Relaxed structures from a DFT study of BHI adsorbed on Cu(111)

They can include metastable forms and reference structures, such as a clean host or a free molecule. Learned potentials proposed many of the starting structures, and made any amorphous part.

A slab (BCu64HI), relaxed in rev-vdW-DF2 with the first 32 atoms held:
67
Lattice="10.2041 0 0 -5.102 8.837 0 0 0 22.5" pbc="T T F"
Cu 1.276 0.736 6
Cu 3.826 0.736 6
Cu 6.378 0.736 6
Cu 8.929 0.736 6
Cu 0 2.946 6
Cu 2.551 2.946 6
Cu 5.102 2.946 6
Cu 7.653 2.946 6
Cu -1.276 5.155 6
Cu 1.275 5.155 6
Cu 3.826 5.155 6
Cu 6.378 5.155 6
Cu -2.551 7.364 6
Cu 0 7.364 6
Cu 2.551 7.364 6
Cu 5.102 7.364 6
Cu 0 0 8.083
Cu 2.551 0 8.083
Cu 5.102 0 8.083
Cu 7.653 0 8.083
Cu -1.276 2.209 8.083
Cu 1.275 2.209 8.083
Cu 3.826 2.209 8.083
Cu 6.378 2.209 8.083
Cu -2.551 4.418 8.083
Cu 0 4.418 8.083
Cu 2.551 4.418 8.083
Cu 5.102 4.418 8.083
Cu -3.827 6.628 8.083
Cu -1.276 6.628 8.083
Cu 1.276 6.628 8.083
Cu 3.826 6.628 8.083
Cu -0.03 1.487 10.144
Cu 2.523 1.485 10.146
Cu 7.623 1.491 10.14
Cu 5.074 5.909 10.1
Cu 3.803 8.118 10.139
Cu 5.072 1.491 10.154
Cu -1.308 3.718 10.172
Cu 1.243 3.696 10.15
Cu 3.793 3.7 10.151
Cu 6.344 3.705 10.154
Cu -2.583 5.911 10.173
Cu -0.039 5.915 10.162
Cu 2.527 5.909 10.15
Cu -3.842 8.111 10.174
Cu -1.308 8.108 10.165
Cu 1.242 8.107 10.174
Cu 1.229 0.779 12.211
Cu 3.784 0.783 12.196
Cu 6.35 0.777 12.201
Cu 8.886 0.769 12.206
Cu -0.039 2.955 12.214
Cu 2.5 2.957 12.214
Cu 5.054 2.962 12.23
Cu 7.603 2.961 12.203
Cu 3.755 5.148 12.246
Cu 1.249 5.16 12.191
Cu 6.297 5.17 12.243
Cu 0.009 7.418 12.237
Cu 2.538 7.385 12.241
Cu 5.053 7.423 12.232
Cu -1.324 5.137 12.255
Cu -2.619 7.407 12.278
B 4.964 5.968 13.603
I -1.172 6.66 14.465
H 5.048 5.973 14.8

A slab (BCu64HI), relaxed in rev-vdW-DF2 with the first 32 atoms held:
67
Lattice="10.2041 0 0 -5.102 8.837 0 0 0 22.5" pbc="T T F"
Cu 1.276 0.736 6
Cu 3.826 0.736 6
Cu 6.378 0.736 6
Cu 8.929 0.736 6
Cu 0 2.946 6
Cu 2.551 2.946 6
Cu 5.102 2.946 6
Cu 7.653 2.946 6
Cu -1.276 5.155 6
Cu 1.275 5.155 6
Cu 3.826 5.155 6
Cu 6.378 5.155 6
Cu -2.551 7.364 6
Cu 0 7.364 6
Cu 2.551 7.364 6
Cu 5.102 7.364 6
Cu 0 0 8.083
Cu 2.551 0 8.083
Cu 5.102 0 8.083
Cu 7.653 0 8.083
Cu -1.276 2.209 8.083
Cu 1.275 2.209 8.083
Cu 3.826 2.209 8.083
Cu 6.378 2.209 8.083
Cu -2.551 4.418 8.083
Cu 0 4.418 8.083
Cu 2.551 4.418 8.083
Cu 5.102 4.418 8.083
Cu -3.827 6.628 8.083
Cu -1.276 6.628 8.083
Cu 1.276 6.628 8.083
Cu 3.826 6.628 8.083
Cu 3.797 3.698 10.131
Cu 6.344 3.703 10.148
Cu -2.582 5.915 10.136
Cu 2.518 5.907 10.144
Cu -3.856 8.12 10.132
Cu -1.308 8.12 10.142
Cu 3.796 8.115 10.15
Cu -0.031 1.499 10.163
Cu 2.515 1.508 10.164
Cu 5.068 1.491 10.15
Cu 7.623 1.492 10.151
Cu -1.297 3.697 10.159
Cu 1.242 3.697 10.171
Cu -0.014 5.898 10.165
Cu 5.059 5.907 10.155
Cu 1.248 8.12 10.152
Cu 1.238 0.743 12.19
Cu 8.876 0.744 12.205
Cu 3.791 0.752 12.21
Cu 6.336 0.759 12.213
Cu -0.076 2.944 12.244
Cu 5.071 2.964 12.222
Cu 7.591 2.966 12.204
Cu -1.328 5.194 12.185
Cu 3.793 5.191 12.233
Cu 6.343 5.185 12.195
Cu -2.592 7.391 12.21
Cu -0.048 7.403 12.208
Cu 2.51 7.4 12.224
Cu 5.072 7.392 12.198
Cu 2.568 2.965 12.26
Cu 1.259 5.224 12.282
B 2.606 4.453 13.754
I 0.731 3.565 14.747
H 3.289 4.82 14.673

A slab (BCu64HI), relaxed in rev-vdW-DF2 with the first 32 atoms held:
67
Lattice="10.2041 0 0 -5.102 8.837 0 0 0 22.5" pbc="T T F"
Cu 1.276 0.736 6
Cu 3.826 0.736 6
Cu 6.378 0.736 6
Cu 8.929 0.736 6
Cu 0 2.946 6
Cu 2.551 2.946 6
Cu 5.102 2.946 6
Cu 7.653 2.946 6
Cu -1.276 5.155 6
Cu 1.275 5.155 6
Cu 3.826 5.155 6
Cu 6.378 5.155 6
Cu -2.551 7.364 6
Cu 0 7.364 6
Cu 2.551 7.364 6
Cu 5.102 7.364 6
Cu 0 0 8.083
Cu 2.551 0 8.083
Cu 5.102 0 8.083
Cu 7.653 0 8.083
Cu -1.276 2.209 8.083
Cu 1.275 2.209 8.083
Cu 3.826 2.209 8.083
Cu 6.378 2.209 8.083
Cu -2.551 4.418 8.083
Cu 0 4.418 8.083
Cu 2.551 4.418 8.083
Cu 5.102 4.418 8.083
Cu -3.827 6.628 8.083
Cu -1.276 6.628 8.083
Cu 1.276 6.628 8.083
Cu 3.826 6.628 8.083
Cu -0.028 1.493 10.144
Cu -1.306 3.698 10.15
Cu 1.243 3.698 10.129
Cu -2.582 5.908 10.143
Cu -0.023 5.906 10.147
Cu 2.52 5.906 10.123
Cu 5.066 5.913 10.148
Cu -3.856 8.119 10.142
Cu 2.529 1.492 10.17
Cu 5.07 1.492 10.177
Cu 7.615 1.485 10.163
Cu 3.806 3.688 10.155
Cu 6.333 3.691 10.174
Cu -1.306 8.129 10.162
Cu 1.246 8.123 10.163
Cu 3.797 8.115 10.156
Cu 6.384 0.737 12.232
Cu 1.22 0.753 12.208
Cu 8.909 0.756 12.209
Cu -0.046 2.968 12.224
Cu 2.473 2.98 12.233
Cu 7.631 2.982 12.202
Cu -1.324 5.181 12.21
Cu 3.801 5.208 12.234
Cu 6.341 5.191 12.206
Cu -2.607 7.377 12.205
Cu -0.05 7.363 12.197
Cu 2.528 7.369 12.22
Cu 5.072 7.395 12.214
Cu 3.749 0.739 12.251
Cu 5.049 3 12.29
Cu 1.214 5.187 12.256
B 2.532 4.479 13.607
I 5.137 1.333 14.467
H 2.563 4.434 14.806

A slab (BCu64HI), relaxed in rev-vdW-DF2 with the first 32 atoms held:
67
Lattice="10.2041 0 0 -5.102 8.837 0 0 0 22.5" pbc="T T F"
Cu 1.276 0.736 6
Cu 3.826 0.736 6
Cu 6.378 0.736 6
Cu 8.929 0.736 6
Cu 0 2.946 6
Cu 2.551 2.946 6
Cu 5.102 2.946 6
Cu 7.653 2.946 6
Cu -1.276 5.155 6
Cu 1.275 5.155 6
Cu 3.826 5.155 6
Cu 6.378 5.155 6
Cu -2.551 7.364 6
Cu 0 7.364 6
Cu 2.551 7.364 6
Cu 5.102 7.364 6
Cu 0 0 8.083
Cu 2.551 0 8.083
Cu 5.102 0 8.083
Cu 7.653 0 8.083
Cu -1.276 2.209 8.083
Cu 1.275 2.209 8.083
Cu 3.826 2.209 8.083
Cu 6.378 2.209 8.083
Cu -2.551 4.418 8.083
Cu 0 4.418 8.083
Cu 2.551 4.418 8.083
Cu 5.102 4.418 8.083
Cu -3.827 6.628 8.083
Cu -1.276 6.628 8.083
Cu 1.276 6.628 8.083
Cu 3.826 6.628 8.083
Cu -0.034 1.492 10.142
Cu -1.308 3.698 10.132
Cu 1.238 3.698 10.135
Cu 2.514 5.911 10.148
Cu -1.307 8.121 10.144
Cu 1.245 8.12 10.132
Cu 2.537 1.482 10.165
Cu 5.071 1.494 10.171
Cu 7.603 1.488 10.165
Cu 3.802 3.694 10.159
Cu 6.338 3.697 10.163
Cu -2.58 5.912 10.151
Cu -0.036 5.923 10.157
Cu 5.069 5.908 10.151
Cu -3.859 8.116 10.151
Cu 3.792 8.122 10.15
Cu 1.216 0.76 12.208
Cu 8.895 0.76 12.209
Cu -0.046 2.97 12.209
Cu 2.489 2.973 12.185
Cu 5.063 3.013 12.245
Cu 7.626 2.977 12.189
Cu -1.316 5.168 12.197
Cu 1.23 5.171 12.195
Cu 3.776 5.2 12.205
Cu 6.343 5.199 12.205
Cu -2.605 7.384 12.223
Cu -0.05 7.378 12.237
Cu 2.518 7.383 12.221
Cu 5.059 7.39 12.213
Cu 3.757 0.718 12.281
Cu 6.365 0.713 12.26
B -0.011 8.775 13.755
I 4.965 2.003 14.748
H 0.007 7.991 14.667
